Relaxed structures from a DFT study of interstitial H in amorphous In-Ga-Zn oxide (In:Ga:Zn = 4:1:1)

They can include metastable forms and reference structures, such as a clean host or a free molecule. Learned potentials proposed many of the starting structures, and made any amorphous part.

A periodic cell (Ga12HIn48O102Zn12, charge +1), relaxed in r2SCAN:
175
Lattice="13.1748 0 0 0 13.1748 0 0 0 13.1748" pbc="T T T"
O 12.919 5.79 0.141
O 1.869 10.602 0.143
In 8.843 4.784 0.16
O 10.315 3.252 0.503
Ga 11.332 10.185 0.48
In 4.851 4.753 0.571
Ga 1.316 6.648 0.56
O 12.585 8.744 0.582
O 9.58 9.896 0.695
In 5.551 12.419 0.699
O 1.803 1.969 0.861
O 2.582 5.3 0.915
O 9.981 6.594 1.022
Zn 10.024 1.4 1.117
In 12.058 4.154 1.079
Zn 0.675 11.896 1.13
Ga 6.664 2.232 1.265
O 3.862 8.404 1.35
O 7.514 8.191 1.609
Ga 3.024 10.045 1.552
O 7.486 11.958 1.717
O 12.22 10.94 1.904
O 4.455 11.101 2.019
O 5.473 3.411 2.072
O 1.318 7.543 2.131
O 8.331 1.964 2.197
O 8.151 4.913 2.203
O 4.949 6.113 2.244
O 5.704 0.778 2.329
Ga 0.199 9.056 2.348
In 5.638 8.157 2.548
In 8.49 10.273 2.466
O 11.253 1.049 2.642
O 13.07 3.757 2.744
O 1.605 10.289 2.749
In 8.848 6.85 2.787
O 0.685 13.073 2.763
In 1.09 1.969 2.853
In 3.006 6.712 3.024
In 7.924 0.193 3.223
H 11.013 1.723 3.347
In 6.308 4.849 3.349
Zn 8.984 3.551 3.39
In 11.672 12.301 3.415
O 3.064 2.392 3.454
O 6.573 9.777 3.578
O 9.585 11.918 3.648
Ga 4.518 1.282 3.66
O 9.369 8.713 3.727
O 12.606 8.557 3.921
In 5.3 11.374 3.982
O 6.875 6.89 4.136
In 1.711 11.969 4.229
O 10.559 2.978 4.291
O 9.94 5.922 4.347
O 4.186 7.996 4.314
O 3.769 12.788 4.282
O 2.059 5.622 4.479
In 12.325 4.022 4.748
O 6.76 12.605 4.745
O 7.668 4.04 4.812
O 0.732 2.581 4.905
In 2.889 3.756 4.98
O 4.821 4.741 4.963
In 11.116 7.472 4.96
O 12.765 11.491 5.034
In 7.666 8.701 5.067
O 5.284 1.954 5.193
O 8.69 0.976 5.458
O 2.213 10.384 5.526
In 0.293 9.508 5.611
Zn 9.097 12.16 5.58
In 5.288 6.623 5.742
O 12.406 5.808 5.847
O 1.774 0.135 5.894
Zn 6.11 3.62 5.945
Zn 8.618 5.569 5.858
O 8.16 10.491 6.032
In 3.725 9.145 6.162
O 4.87 10.996 6.162
In 6.718 0.858 6.337
In 9.873 2.486 6.266
Ga 0.63 1.466 6.356
O 11.492 8.898 6.41
In 1.482 6.119 6.517
O 8.874 7.636 6.504
O 12.15 0.668 6.638
O 6.015 8.562 6.573
In 3.571 12.627 6.644
O 11.858 3.191 6.793
O 2.086 4.131 6.817
O 0.894 8.009 6.925
O 6.765 5.728 7.042
O 3.662 7.09 7.005
O 10.247 11.697 7.149
In 12.297 11.906 7.247
O 9.391 4.335 7.284
In 9.686 9.589 7.287
In 6.563 10.723 7.473
O 6.57 2.746 7.627
O 5.021 0.516 7.7
In 11.671 4.994 7.819
O 0.334 10.383 7.857
O 7.437 12.711 7.903
In 7.334 7.627 8.049
O 9.804 1.332 8.212
O 0.947 1.717 8.227
In 12.456 8.355 8.344
O 3.333 9.384 8.331
O 2.575 12.18 8.42
Zn 4.783 2.32 8.473
O 0.593 5.65 8.526
In 11.908 1.655 8.575
In 7.616 4.351 8.551
O 7.979 9.576 8.629
Zn 9.245 12.483 8.615
In 1.41 3.699 8.829
O 11.13 6.687 8.81
Ga 4.008 7.729 8.765
Ga 1.951 10.47 8.805
O 10.878 9.566 8.992
O 3.396 3.3 9.18
Ga 6.127 13.133 9.327
O 8.104 6.261 9.441
O 5.675 11.339 9.352
O 12.284 3.544 9.455
O 5.718 7.866 9.532
O 12.46 12.915 9.478
In 1.363 0.051 9.675
O 3.225 6.541 9.843
Ga 9.136 1.74 9.872
O 0.34 8.38 10.141
O 5.984 4.444 10.161
O 5.21 1.361 10.271
O 8.458 3.362 10.279
O 7.703 0.706 10.409
In 9.881 6.495 10.445
In 1.227 6.562 10.39
O 9.552 11.913 10.495
In 3.915 4.688 10.595
O 1.643 11.011 10.586
In 9.793 9.828 10.661
O 10.76 1.527 10.768
In 6.126 9.972 10.847
In 6.479 6.395 10.909
O 1.7 4.608 10.997
O 1.844 1.339 11.203
In 6.64 2.59 11.31
In 11.43 3.396 11.342
O 7.922 9.045 11.324
In 11.379 12.69 11.432
Zn 3.815 1.291 11.706
O 10.446 8.047 11.72
O 4.274 9.554 11.665
O 10.542 5.133 11.817
In 0.586 9.573 11.848
O 11.757 10.601 11.898
Zn 3.231 11.193 11.852
O 4.791 6.199 12.191
O 8.042 6.329 12.191
In 8.167 12.698 12.228
O 3.995 3.307 12.317
O 1.805 7.653 12.274
O 6.572 11.471 12.251
Zn 3.814 7.912 12.521
O 3.887 12.803 12.63
Ga 0.755 1.256 12.707
O 12.992 2.942 12.664
O 12.995 12.937 12.826
In 1.932 3.732 12.876
O 6.712 1.067 12.977
O 6.962 3.722 13.063
Zn 11.511 7.113 13.121
In 8.654 8.137 13.06
O 9.982 13.125 13.059

A periodic cell (Ga12HIn48O102Zn12, charge +1), relaxed in HSE06:
175
Lattice="13.1748 0 0 0 13.1748 0 0 0 13.1748" pbc="T T T"
O 1.87 10.602 0.132
In 8.855 4.814 0.163
O 12.898 5.79 0.182
Ga 1.319 6.631 0.548
Ga 11.335 10.184 0.504
O 10.324 3.304 0.597
In 4.803 4.777 0.572
O 12.593 8.752 0.604
O 9.586 9.894 0.712
In 5.56 12.439 0.705
O 1.788 1.977 0.857
O 2.568 5.274 0.88
O 9.941 6.644 1.01
Zn 10.028 1.426 1.128
In 12.106 4.119 1.095
Zn 0.669 11.889 1.143
Ga 6.675 2.251 1.25
O 3.878 8.437 1.342
Ga 3.034 10.067 1.54
O 7.49 8.215 1.591
O 7.445 11.949 1.784
O 12.213 10.955 1.915
O 5.494 3.458 2.028
O 4.442 11.14 2.018
O 1.338 7.526 2.12
O 8.321 1.96 2.209
O 8.151 4.953 2.198
O 4.913 6.13 2.245
O 5.691 0.812 2.318
Ga 0.222 9.033 2.356
In 5.632 8.161 2.545
In 8.466 10.273 2.462
O 11.244 1.031 2.666
O 1.604 10.286 2.73
O 13.084 3.708 2.767
In 8.836 6.889 2.78
O 0.71 13.066 2.788
In 1.122 1.948 2.864
In 3.005 6.741 3.052
In 7.925 0.2 3.232
In 6.309 4.881 3.323
H 11.003 1.701 3.362
Zn 8.982 3.572 3.373
In 11.66 12.288 3.424
O 3.076 2.394 3.469
O 6.536 9.773 3.588
Ga 4.52 1.268 3.672
O 9.318 8.746 3.713
O 9.581 11.937 3.66
O 12.626 8.532 3.928
In 5.312 11.392 3.968
O 6.856 6.905 4.122
In 1.72 11.937 4.239
O 10.543 2.985 4.306
O 9.923 5.974 4.337
O 4.18 8 4.316
O 3.771 12.777 4.287
O 2.069 5.635 4.487
O 6.747 12.633 4.742
In 12.335 3.954 4.765
O 7.656 4.069 4.781
O 0.743 2.538 4.921
O 4.825 4.754 4.941
In 2.905 3.778 4.964
In 11.163 7.432 4.971
O 12.757 11.467 5.031
In 7.644 8.712 5.066
O 5.278 1.949 5.201
O 8.676 0.986 5.49
O 2.197 10.322 5.5
In 0.28 9.483 5.627
Zn 9.083 12.159 5.588
In 5.281 6.624 5.734
Zn 8.604 5.589 5.845
O 12.405 5.753 5.833
O 1.792 0.08 5.908
Zn 6.117 3.622 5.91
O 8.14 10.494 6.034
In 3.747 9.15 6.156
O 4.866 11.006 6.174
In 6.71 0.865 6.343
In 9.843 2.505 6.272
Ga 0.667 1.419 6.362
O 11.464 8.878 6.406
In 1.49 6.112 6.519
O 8.829 7.647 6.506
O 5.986 8.555 6.558
O 12.191 0.637 6.662
In 3.588 12.627 6.667
O 11.828 3.166 6.802
O 2.107 4.133 6.795
O 0.825 7.968 6.934
O 6.744 5.736 7.038
O 3.65 7.092 6.99
O 10.246 11.67 7.157
In 12.284 11.876 7.209
O 9.369 4.338 7.264
In 9.652 9.571 7.286
In 6.556 10.734 7.478
O 6.566 2.763 7.605
O 5.022 0.521 7.71
In 11.692 4.971 7.813
O 0.315 10.375 7.862
O 7.436 12.716 7.898
In 7.305 7.625 8.045
O 9.829 1.328 8.222
O 0.971 1.713 8.221
O 3.309 9.366 8.315
In 12.423 8.336 8.356
O 2.566 12.175 8.428
Zn 4.806 2.338 8.483
In 7.606 4.366 8.528
O 0.61 5.62 8.516
In 11.923 1.643 8.561
O 7.929 9.567 8.597
Zn 9.25 12.487 8.617
In 1.435 3.692 8.799
O 11.148 6.636 8.822
Ga 4.008 7.719 8.751
Ga 1.943 10.466 8.796
O 10.823 9.498 8.991
O 3.402 3.312 9.179
Ga 6.144 13.146 9.325
O 12.309 3.522 9.437
O 8.105 6.264 9.432
O 5.702 11.355 9.374
O 5.71 7.823 9.522
O 12.47 12.949 9.525
In 1.359 0.052 9.67
O 3.217 6.538 9.831
Ga 9.153 1.754 9.868
O 8.424 3.355 10.227
O 5.972 4.448 10.156
O 0.287 8.341 10.168
O 5.245 1.38 10.271
O 7.729 0.701 10.396
In 9.874 6.501 10.44
In 1.232 6.556 10.371
O 9.588 11.918 10.501
In 3.911 4.695 10.591
O 1.645 10.971 10.579
In 9.869 9.849 10.713
O 10.751 1.564 10.796
In 6.479 6.374 10.899
In 6.171 10.011 10.875
O 1.698 4.613 10.992
O 1.857 1.305 11.21
In 6.661 2.609 11.303
In 11.473 3.419 11.315
O 7.973 9.108 11.323
In 11.377 12.721 11.455
Zn 3.84 1.282 11.699
O 10.452 8.031 11.721
O 4.324 9.558 11.66
O 10.497 5.095 11.783
In 0.591 9.561 11.846
Zn 3.242 11.179 11.841
O 11.76 10.607 11.92
O 4.794 6.195 12.187
O 8.029 6.353 12.185
In 8.173 12.734 12.203
O 3.996 3.317 12.307
O 1.804 7.646 12.271
O 6.614 11.482 12.292
Zn 3.824 7.925 12.517
O 12.999 2.941 12.648
O 3.92 12.79 12.61
Ga 0.763 1.25 12.703
In 1.944 3.712 12.846
O 12.985 12.949 12.845
O 6.713 1.074 12.972
O 7.023 3.708 13.044
In 8.642 8.154 13.052
O 9.965 13.158 13.055
Zn 11.502 7.126 13.154

A periodic cell (Ga12In48O102Zn12), relaxed in r2SCAN:
174
Lattice="13.1748 0 0 0 13.1748 0 0 0 13.1748" pbc="T T T"
In 1.14 4.096 0.106
O 1.91 10.64 0.131
In 8.889 4.804 0.196
O 10.191 3.084 0.421
Ga 11.374 10.074 0.494
In 4.591 4.71 0.624
Ga 1.36 6.93 0.551
O 12.654 8.683 0.607
O 1.921 2.151 0.728
O 9.616 9.859 0.734
In 5.581 12.444 0.683
Zn 9.668 1.176 0.931
O 2.522 5.417 1.002
O 9.947 6.651 1.03
Zn 0.696 11.945 1.066
Ga 6.701 2.266 1.221
O 3.914 8.494 1.309
O 7.486 8.217 1.62
Ga 3.045 10.105 1.559
O 7.428 11.923 1.811
O 12.28 10.917 1.878
In 11.544 2.868 1.976
O 5.489 3.433 2.029
O 4.435 11.207 2.043
O 11.179 0.87 2.219
O 8.327 1.978 2.238
O 8.155 4.94 2.229
O 1.345 7.624 2.208
O 5.747 0.804 2.338
O 4.863 6.102 2.285
Ga 0.205 9.142 2.385
O 0.121 3.773 2.451
In 8.462 10.252 2.464
In 5.59 8.141 2.568
O 0.756 13.128 2.704
In 1.341 1.969 2.753
In 8.827 6.878 2.797
O 1.639 10.348 2.772
In 2.92 6.606 3.099
In 7.94 0.198 3.243
In 6.285 4.862 3.324
In 11.66 12.361 3.305
Zn 8.966 3.585 3.449
O 3.201 2.479 3.464
O 6.505 9.763 3.615
O 9.596 11.928 3.646
Ga 4.61 1.32 3.682
O 9.336 8.741 3.749
O 12.603 8.605 3.949
O 10.795 3.241 4.01
In 5.314 11.431 3.979
O 6.819 6.903 4.126
In 1.679 12.008 4.247
O 3.772 12.863 4.327
O 9.894 6.001 4.389
O 4.086 7.941 4.35
O 1.887 5.512 4.524
In 12.624 4.214 4.677
O 0.775 2.569 4.79
O 7.655 4.072 4.801
O 6.787 12.646 4.792
O 4.781 4.753 4.973
In 11.1 7.524 4.976
O 12.741 11.545 4.979
In 2.895 3.724 5.076
In 7.63 8.701 5.082
O 5.361 2.012 5.2
O 8.794 1.042 5.409
O 2.183 10.411 5.561
Zn 9.124 12.147 5.564
In 0.274 9.524 5.655
In 5.26 6.625 5.751
O 1.69 0.195 5.924
Zn 8.641 5.569 5.887
O 12.415 5.897 5.875
Zn 6.129 3.696 5.982
O 8.15 10.495 6.031
O 4.835 11.012 6.141
In 10.116 2.43 6.195
In 3.704 9.143 6.172
In 6.792 0.937 6.347
Ga 0.547 1.588 6.355
O 11.471 8.928 6.44
O 8.822 7.66 6.543
O 12.062 0.75 6.645
O 5.951 8.541 6.559
In 3.552 12.695 6.61
O 12.019 3.249 6.664
In 1.492 6.106 6.656
O 1.952 4.055 6.851
O 6.776 5.695 7.014
O 3.616 7.019 7.04
O 0.887 8.015 6.981
O 10.254 11.688 7.138
O 9.467 4.273 7.232
In 12.302 11.958 7.169
In 9.636 9.589 7.332
In 6.526 10.771 7.431
O 6.592 2.761 7.638
O 5.018 0.565 7.659
In 11.667 4.952 7.84
O 0.301 10.413 7.851
O 7.445 12.732 7.853
In 7.266 7.619 8.064
O 9.818 1.355 8.206
O 0.881 1.714 8.253
O 3.321 9.332 8.326
In 12.436 8.321 8.382
O 2.59 12.165 8.374
Zn 4.786 2.359 8.501
In 7.662 4.343 8.552
O 0.565 5.596 8.626
O 7.845 9.583 8.618
Zn 9.248 12.505 8.588
In 11.894 1.616 8.708
O 11.093 6.657 8.794
Ga 3.923 7.653 8.822
Ga 1.958 10.461 8.75
In 1.371 3.653 8.963
O 10.825 9.487 9.013
O 3.39 3.373 9.149
O 5.661 11.377 9.322
Ga 6.095 13.168 9.275
O 8.098 6.257 9.43
O 12.159 3.525 9.541
O 5.663 7.784 9.543
O 12.465 12.872 9.485
In 1.376 13.165 9.668
Ga 9.104 1.759 9.853
O 3.12 6.474 9.897
O 5.954 4.447 10.101
O 5.198 1.359 10.244
O 0.264 8.29 10.212
O 7.681 0.691 10.324
O 8.455 3.376 10.288
O 9.586 11.883 10.424
In 9.864 6.511 10.454
O 1.676 10.989 10.542
In 1.136 6.467 10.595
In 3.849 4.629 10.711
O 10.701 1.482 10.792
In 9.915 9.828 10.761
In 6.197 9.954 10.75
In 6.45 6.321 10.928
O 1.907 1.35 11.084
O 1.69 4.497 11.182
In 6.531 2.655 11.348
O 8 9.083 11.319
In 11.299 3.345 11.533
In 11.41 12.681 11.454
O 4.336 9.572 11.564
Zn 3.811 1.356 11.76
O 10.486 8.013 11.766
In 0.638 9.584 11.83
Zn 3.299 11.194 11.829
O 10.553 5.187 11.87
O 11.786 10.582 11.919
In 8.119 12.629 12.022
O 4.771 6.175 12.24
O 8.035 6.331 12.184
O 4.396 3.222 12.251
O 1.95 7.83 12.259
O 6.55 11.406 12.25
Zn 3.934 7.968 12.506
Ga 0.885 1.316 12.615
O 3.897 12.824 12.623
O 13.147 12.943 12.698
O 12.806 2.718 12.774
O 0.018 5.926 12.947
O 6.77 1.008 12.986
O 9.9 12.901 12.967
O 7.156 3.638 13.077
Zn 11.515 6.848 13.096
In 8.659 8.13 13.069

A periodic cell (Ga12In48O102Zn12), relaxed in HSE06:
174
Lattice="13.1748 0 0 0 13.1748 0 0 0 13.1748" pbc="T T T"
In 1.162 4.093 0.014
O 1.904 10.637 0.126
In 8.896 4.819 0.197
O 10.227 3.113 0.474
Ga 1.351 6.9 0.546
Ga 11.374 10.078 0.501
In 4.561 4.73 0.621
O 12.644 8.681 0.623
O 9.619 9.851 0.738
In 5.592 12.454 0.682
O 1.866 2.176 0.755
Zn 9.707 1.193 0.923
O 2.507 5.39 0.969
O 9.934 6.66 1.019
Zn 0.685 11.943 1.083
Ga 6.703 2.265 1.209
O 3.928 8.514 1.311
Ga 3.053 10.118 1.548
O 7.48 8.225 1.604
O 12.272 10.913 1.892
O 7.402 11.912 1.855
O 5.511 3.476 1.989
O 4.436 11.222 2.031
In 11.495 2.88 2.066
O 11.199 0.872 2.243
O 8.322 1.958 2.234
O 8.155 4.968 2.225
O 1.369 7.628 2.185
O 5.73 0.831 2.32
O 4.841 6.122 2.277
Ga 0.215 9.131 2.383
In 8.449 10.245 2.45
O 0.06 3.721 2.605
In 5.599 8.146 2.558
O 0.777 13.129 2.734
In 1.324 1.973 2.783
In 8.837 6.899 2.79
O 1.638 10.349 2.751
In 2.935 6.66 3.11
In 7.945 0.195 3.242
In 6.28 4.895 3.302
In 11.654 12.35 3.312
Zn 8.908 3.572 3.432
O 3.187 2.465 3.481
O 6.489 9.756 3.614
Ga 4.596 1.299 3.684
O 9.302 8.762 3.726
O 9.598 11.956 3.659
O 12.635 8.578 3.955
In 5.334 11.433 3.955
O 10.716 3.23 4.066
O 6.815 6.912 4.116
In 1.701 11.977 4.24
O 4.108 7.961 4.346
O 3.79 12.835 4.319
O 9.898 6.04 4.385
O 1.952 5.564 4.533
O 7.636 4.105 4.789
In 12.561 4.108 4.752
O 6.782 12.655 4.774
O 0.806 2.553 4.878
In 2.904 3.761 5.046
O 4.794 4.766 4.951
In 11.169 7.473 4.984
O 12.743 11.526 4.972
In 7.626 8.706 5.072
O 5.349 1.995 5.196
O 8.753 1.064 5.436
O 2.183 10.362 5.532
Zn 9.101 12.155 5.575
In 5.26 6.631 5.743
In 0.277 9.51 5.66
O 1.752 0.129 5.916
Zn 6.12 3.685 5.947
Zn 8.619 5.607 5.879
O 12.428 5.833 5.878
O 8.146 10.488 6.024
O 4.851 11.01 6.147
In 9.985 2.496 6.239
In 3.731 9.151 6.162
In 6.763 0.926 6.341
Ga 0.626 1.489 6.374
O 11.461 8.906 6.425
O 8.794 7.663 6.538
In 1.503 6.116 6.631
O 5.951 8.545 6.553
In 3.584 12.662 6.63
O 12.144 0.704 6.684
O 11.905 3.222 6.708
O 2.046 4.109 6.851
O 6.744 5.723 7.026
O 3.62 7.05 7.019
O 0.833 7.988 6.981
O 10.246 11.674 7.145
In 12.28 11.917 7.144
O 9.397 4.307 7.245
In 9.629 9.574 7.31
In 6.541 10.759 7.434
O 6.571 2.775 7.613
O 5.021 0.553 7.672
O 0.293 10.411 7.846
O 7.444 12.719 7.819
In 11.681 4.938 7.869
In 7.26 7.625 8.062
O 9.832 1.358 8.208
O 0.919 1.733 8.248
O 3.299 9.335 8.31
In 12.418 8.312 8.383
O 2.572 12.171 8.381
Zn 4.804 2.356 8.511
In 7.61 4.367 8.543
O 0.576 5.577 8.61
O 7.859 9.575 8.593
Zn 9.239 12.499 8.603
In 11.906 1.628 8.667
O 11.109 6.633 8.808
Ga 3.942 7.67 8.798
Ga 1.948 10.467 8.751
In 1.419 3.67 8.906
O 10.802 9.451 8.998
O 3.4 3.342 9.192
O 5.704 11.372 9.333
Ga 6.129 13.163 9.27
O 8.091 6.268 9.436
O 12.143 3.512 9.531
O 5.668 7.79 9.537
O 12.477 12.932 9.537
In 1.373 0.005 9.671
Ga 9.1 1.758 9.847
O 3.141 6.481 9.863
O 5.94 4.486 10.104
O 5.259 1.37 10.246
O 8.369 3.34 10.243
O 0.26 8.289 10.205
O 7.728 0.611 10.276
In 9.857 6.508 10.444
O 9.625 11.863 10.434
In 1.172 6.492 10.538
O 1.67 10.974 10.54
In 3.858 4.647 10.705
O 10.661 1.5 10.822
In 9.933 9.822 10.756
In 6.209 9.983 10.791
In 6.446 6.346 10.928
O 1.932 1.302 11.117
O 1.706 4.544 11.151
O 8.012 9.105 11.316
In 6.526 2.697 11.351
In 11.306 3.345 11.52
In 11.41 12.693 11.463
O 4.356 9.58 11.579
Zn 3.843 1.349 11.741
O 10.497 5.152 11.838
O 10.475 8.001 11.751
In 0.638 9.58 11.826
Zn 3.291 11.195 11.828
O 11.8 10.577 11.931
In 8.133 12.644 12.013
O 4.403 3.243 12.246
O 4.766 6.182 12.236
O 8.005 6.345 12.201
O 1.929 7.814 12.254
O 6.593 11.407 12.286
Zn 3.921 7.978 12.513
Ga 0.881 1.311 12.625
O 3.935 12.817 12.608
O 12.841 2.738 12.692
O 13.125 12.956 12.731
O 6.774 1.008 12.973
O 13.165 5.896 13.002
O 9.898 12.906 12.966
O 7.219 3.607 13.068
Zn 11.514 6.867 13.109
In 8.652 8.136 13.058

A periodic cell (Ga12HIn48O102Zn12, charge +1), relaxed in r2SCAN:
175
Lattice="13.1748 0 0 0 13.1748 0 0 0 13.1748" pbc="T T T"
In 1.133 4.091 0.117
O 1.879 10.589 0.122
In 8.984 4.848 0.215
O 10.194 3.044 0.426
Ga 1.428 6.933 0.514
Ga 11.367 10.109 0.499
In 4.565 4.678 0.643
O 12.613 8.681 0.596
O 1.997 2.148 0.673
O 9.603 9.93 0.741
In 5.423 12.534 0.719
Zn 9.642 1.048 0.949
O 2.532 5.401 1.013
O 9.956 6.752 1.041
O 7.277 11.579 1.036
Ga 6.859 2.409 1.089
Zn 0.694 11.949 1.056
O 3.874 8.445 1.298
O 7.401 8.252 1.54
Ga 2.995 10.058 1.566
In 11.59 2.798 1.936
O 12.26 10.929 1.882
O 5.565 3.36 1.991
O 8.289 1.842 2.117
O 4.318 11.201 2.063
O 11.181 0.823 2.226
O 8.196 4.997 2.216
O 1.315 7.572 2.188
O 4.862 6.027 2.309
O 0.206 3.691 2.413
Ga 0.181 9.095 2.358
In 8.296 10.348 2.405
In 5.539 8.143 2.564
O 0.88 13.141 2.626
O 5.756 0.271 2.688
In 1.494 1.942 2.718
In 8.747 7.022 2.744
O 1.581 10.293 2.766
In 2.887 6.541 3.079
In 6.326 4.799 3.315
In 11.418 12.27 3.269
O 3.343 2.515 3.505
O 9.293 12.028 3.541
Zn 9.3 4.174 3.645
O 6.438 9.868 3.574
In 7.709 0.671 3.682
O 9.214 8.859 3.712
Ga 4.669 1.306 3.784
O 12.593 8.563 3.924
O 10.945 3.301 3.973
In 5.253 11.571 3.969
O 6.765 6.95 4.081
In 1.542 11.972 4.208
O 9.809 6.074 4.337
O 4.032 7.869 4.334
O 3.629 12.957 4.402
O 1.839 5.434 4.511
In 12.823 4.202 4.618
O 6.092 1.972 4.76
O 0.924 2.492 4.786
O 7.746 4.244 4.805
In 11.196 7.411 4.938
O 12.572 11.484 4.883
O 4.837 4.628 5.024
In 7.546 8.736 5.049
In 2.905 3.708 5.141
O 6.851 12.495 5.119
O 8.799 1.045 5.549
O 2.113 10.39 5.53
Zn 9.007 12.09 5.523
In 0.222 9.492 5.647
In 5.244 6.562 5.73
O 12.431 5.862 5.835
Zn 6.293 3.64 5.958
Zn 8.631 5.682 5.987
In 3.657 9.111 6.125
O 8.117 10.429 6.133
O 4.713 11.006 6.089
O 1.332 13.131 6.056
In 10.231 2.376 6.236
Ga 0.453 1.615 6.367
O 11.45 8.831 6.404
O 5.869 8.522 6.503
O 11.927 0.807 6.643
In 6.754 0.909 6.591
O 12.176 3.244 6.599
O 8.728 7.696 6.567
In 3.347 12.665 6.555
In 1.494 6.088 6.7
O 1.94 4.05 6.887
O 6.764 5.704 7.046
O 3.589 6.967 7.016
O 0.868 8 6.979
In 12.315 12.007 7.034
O 4.688 0.923 7.103
O 9.555 4.276 7.138
O 10.225 11.684 7.097
In 9.651 9.57 7.257
In 6.426 10.888 7.321
O 6.617 2.776 7.665
In 11.69 4.878 7.829
O 0.235 10.417 7.8
In 7.157 7.654 8.053
O 0.89 1.655 8.243
O 7.335 12.739 8.19
O 9.827 1.362 8.289
O 3.264 9.284 8.302
In 12.4 8.198 8.36
O 2.69 12.062 8.443
Zn 4.699 2.227 8.504
In 7.743 4.35 8.558
O 0.553 5.592 8.632
Zn 9.301 12.557 8.603
O 7.491 9.663 8.735
Ga 1.86 10.378 8.72
In 11.916 1.553 8.802
O 11.074 6.556 8.797
Ga 3.869 7.604 8.795
O 10.745 9.341 8.929
In 1.359 3.609 9
H 4.283 11.584 8.966
O 5.251 11.444 9.085
O 3.395 3.376 9.162
O 8.048 6.338 9.418
O 12.262 3.486 9.546
O 12.496 12.813 9.487
O 5.593 7.723 9.574
In 1.395 13.113 9.664
Ga 9.197 1.962 9.937
O 3.076 6.448 9.894
Ga 6.365 13.06 9.873
O 9.118 3.776 10.092
O 6.057 4.333 10.12
O 5.08 1.207 10.189
O 0.228 8.267 10.197
In 9.84 6.329 10.449
O 9.661 11.864 10.404
O 7.691 1.188 10.5
In 6.207 9.909 10.487
O 1.674 10.912 10.522
In 1.092 6.434 10.616
In 3.832 4.631 10.703
In 10.075 9.813 10.724
O 10.79 1.492 10.834
In 6.457 6.222 10.934
O 1.886 1.34 11.057
O 1.682 4.473 11.194
O 6.569 11.883 11.271
In 6.355 2.58 11.399
In 11.319 3.382 11.54
In 11.408 12.692 11.462
O 4.512 9.611 11.631
O 8.079 9.622 11.595
O 10.425 7.975 11.686
Zn 3.763 1.319 11.787
In 0.624 9.549 11.827
Zn 3.272 11.101 11.83
O 11.812 10.56 11.912
O 10.682 5.25 11.997
O 8.075 6.382 12.147
O 4.352 3.237 12.236
O 4.777 6.141 12.233
O 2.002 7.846 12.224
In 8.289 11.74 12.377
Zn 3.994 7.974 12.475
Ga 0.888 1.313 12.607
O 3.814 12.751 12.599
O 13.163 12.932 12.681
O 12.808 2.708 12.813
O 7.3 3.668 12.94
O 0.07 5.965 12.896
In 8.677 8.177 13.038
O 9.95 12.752 13.017
O 6.257 1.148 13.093
Zn 11.537 6.89 13.075
